Relaxed structures: P-3m1 MgI2(0001) on Fm-3m Li2S(111)

1 cell of MgI2(0001) on 1 of Li2S(111), with [2-1-10] along [10-1]; the film is strained by −3.7% and −3.7% in the plane and +2.1% along its normal. The learned potential PET-MAD placed the film on the substrate, for up to three pairs of terminations. DFT then relaxed up to 6 Å on each side of the interface, with the rest of the substrate held and the rest of the film rigid, and the same atoms of each slab alone.

The interface (6 I, 12 Li, 3 Mg and 6 S atoms), relaxed in r2SCAN+rVV10:
27
Lattice="4.0021 0 0 -2.001 3.4659 0 0 0 51.2" pbc="T T F"
Li 0.004 0.002 6.632
S 2.005 1.157 7.292
Li 0.004 2.313 8.137
Li 2.002 1.155 9.749
S 0.001 2.311 10.576
Li 0 0 11.376
Li 0 2.311 13.01
S 0 0 13.827
Li 2.001 1.155 14.644
Li 0 0 16.278
S 2.001 1.155 17.095
Li 0 2.311 17.912
Li 2.001 1.155 19.546
S 0.001 2.311 20.36
Li 0.001 0 21.187
Li 0.003 2.311 22.8
S 0.003 0.001 23.648
Li 2.005 1.156 24.301
I 2.005 1.152 27.313
Mg 0.004 2.307 29.022
I -1.996 3.463 30.738
I 2.02 1.162 34.301
Mg 0.019 2.317 36.017
I 0.02 0.006 37.732
I 2.019 1.158 41.267
Mg 0.016 2.311 42.975
I 0.019 0.002 44.682

The strained slab of P-3m1 MgI2(0001) alone (6 I and 3 Mg atoms), relaxed in r2SCAN+rVV10:
9
Lattice="4.0021 0 0 -2.001 3.4659 0 0 0 30.72" pbc="T T F"
I 2.024 1.167 6.696
Mg 0.022 2.324 8.406
I 0.024 0.009 10.115
I 2.03 1.17 13.644
Mg 0.029 2.325 15.359
I 0.029 0.014 17.074
I 2.028 1.166 20.609
Mg 0.026 2.319 22.317
I 0.028 0.01 24.024
